Relaxed surfaces of Ge3TeSe2 (Cmc21)

Miller indices refer to the conventional cell with roughly a = 11.5 Å, b = 6.6 Å, c = 16.0 Å. A slab's termination, or an adsorbate's site, needn't be the most stable one. Unless it was free, the lattice is the bulk crystal's, which may come from another functional.

A (001) slab (12 Ge, 8 Se and 4 Te atoms), relaxed in r2SCAN+rVV10 with the first 12 atoms held:
24
Lattice="6.6463 0 0 3.3315 5.751 0 0 0 27.2383" pbc="T T F"
Ge 3.312 1.848 10.579
Ge 6.719 3.811 10.579
Ge 3.4 5.632 10.576
Se 2.254 3.765 11.892
Se 5.59 5.688 11.892
Te 5.587 1.839 12.111
Te 4.389 3.917 15.127
Se 4.385 0.063 15.348
Se 7.725 1.989 15.348
Ge 2.203 0.12 16.666
Ge 5.528 1.94 16.655
Ge 8.77 3.905 16.666
Te 5.584 1.842 7.119
Se 2.262 3.761 7.355
Se 5.589 5.679 7.355
Ge 1.204 1.845 8.661
Ge 4.453 3.806 8.663
Ge 7.778 5.634 8.661
Ge 6.58 0.115 18.581
Ge 3.258 1.943 18.582
Ge 6.664 3.906 18.582
Se 4.39 0.071 19.889
Se 7.715 1.988 19.889
Te 4.396 3.904 20.123
